Relaxed point defects in Zr2Sb (I4/mmm)

Each is one defect in a periodic cell, named by the atoms that it adds and removes. Nearby atoms may have rearranged, and its site needn't be the most stable one. Unless it was free, the lattice is the bulk crystal's, which may come from another functional.

One Zr vacancy (Sb18Zr35), relaxed in r2SCAN:
53
Lattice="6.2013 6.2013 7.9642 6.2013 -6.2013 7.9642 24.8052 0 15.9285" pbc="T T T"
Zr 4.142 -0.011 5.14
Sb 6.201 -2.104 5.723
Sb 6.201 2.067 5.745
Zr 8.13 -2.264 7.964
Zr 6.201 -0.054 7.964
Zr 10.255 -0.023 7.964
Zr 8.224 2.067 7.964
Zr 6.201 4.188 7.964
Sb 10.327 2.067 10.148
Sb 10.31 -2.07 10.155
Zr 12.403 -0.015 10.738
Zr 12.403 4.15 10.738
Zr 12.403 -4.134 10.76
Zr 16.545 -0.011 10.788
Zr 10.344 -2.056 13.105
Zr 14.462 -2.056 13.105
Zr 10.301 2.067 13.064
Zr 14.504 2.067 13.064
Sb 16.528 -4.134 13.745
Sb 12.403 0.037 13.687
Sb 16.511 0.003 13.738
Sb 20.697 0.003 13.738
Sb 16.511 4.131 13.738
Zr 18.604 -4.134 15.928
Zr 16.456 -2.044 15.928
Zr 20.751 -2.044 15.928
Zr 18.604 -0.058 15.928
Zr 14.331 0.196 15.928
Zr 22.877 0.196 15.928
Zr 16.563 2.067 15.928
Zr 20.645 2.067 15.928
Zr 18.604 4.192 15.928
Sb 20.68 -4.134 18.112
Sb 16.511 0.003 18.119
Sb 20.697 0.003 18.119
Sb 20.697 4.131 18.119
Sb 24.805 0.037 18.17
Zr 22.746 -2.056 18.752
Zr 26.864 -2.056 18.752
Zr 22.704 2.067 18.793
Zr 26.906 2.067 18.793
Zr 24.805 -4.134 21.097
Zr 20.663 -0.011 21.069
Zr 24.805 -0.015 21.119
Zr 24.805 4.15 21.119
Sb 26.898 -2.07 21.702
Sb 26.881 2.067 21.709
Zr 29.078 -2.264 23.893
Zr 26.953 -0.023 23.893
Zr 28.984 2.067 23.893
Sb 31.006 -2.104 26.134
Sb 31.006 2.067 26.112
Zr 33.065 -0.011 26.716

One Sb vacancy (Sb17Zr36), relaxed in r2SCAN:
53
Lattice="6.2013 6.2013 7.9642 6.2013 -6.2013 7.9642 24.8052 0 15.9285" pbc="T T T"
Zr 4.137 0 5.148
Sb 6.201 -2.074 5.753
Sb 6.201 2.074 5.753
Zr 10.335 0 7.95
Zr 8.26 -2.078 7.961
Zr 8.26 2.078 7.961
Sb 10.344 -2.059 10.173
Sb 10.344 2.059 10.173
Zr 12.403 -4.147 10.768
Zr 12.403 0 10.787
Zr 16.549 0 10.768
Zr 12.403 4.147 10.768
Zr 10.331 -2.071 13.109
Zr 14.474 -2.071 13.109
Zr 10.331 2.071 13.109
Zr 14.474 2.071 13.109
Sb 16.542 -4.14 13.707
Sb 12.403 0 13.736
Sb 16.53 0 13.717
Sb 20.678 0 13.717
Sb 16.542 4.14 13.707
Zr 18.604 -4.133 15.914
Zr 16.526 -2.059 15.925
Zr 20.682 -2.059 15.925
Zr 18.604 0 15.94
Zr 16.526 2.059 15.925
Zr 20.682 2.059 15.925
Zr 18.604 4.133 15.914
Zr 14.444 0 15.96
Zr 22.764 0 15.96
Sb 20.662 -4.143 18.137
Sb 16.511 0 18.145
Sb 20.697 0 18.145
Sb 20.662 4.143 18.137
Zr 22.714 -2.091 18.721
Zr 26.896 -2.091 18.721
Zr 22.714 2.091 18.721
Zr 26.896 2.091 18.721
Zr 24.805 0 20.949
Zr 24.805 -4.137 21.076
Zr 20.668 0 21.076
Zr 24.805 4.137 21.076
Sb 26.867 -2.062 21.671
Sb 26.867 2.062 21.671
Zr 31.006 -4.16 23.924
Zr 28.948 -2.078 23.889
Zr 26.873 0 23.878
Zr 31.006 0 23.904
Zr 28.948 2.078 23.889
Zr 31.006 4.16 23.924
Sb 31.006 -2.093 26.11
Sb 31.006 2.093 26.11
Zr 33.061 0 26.697
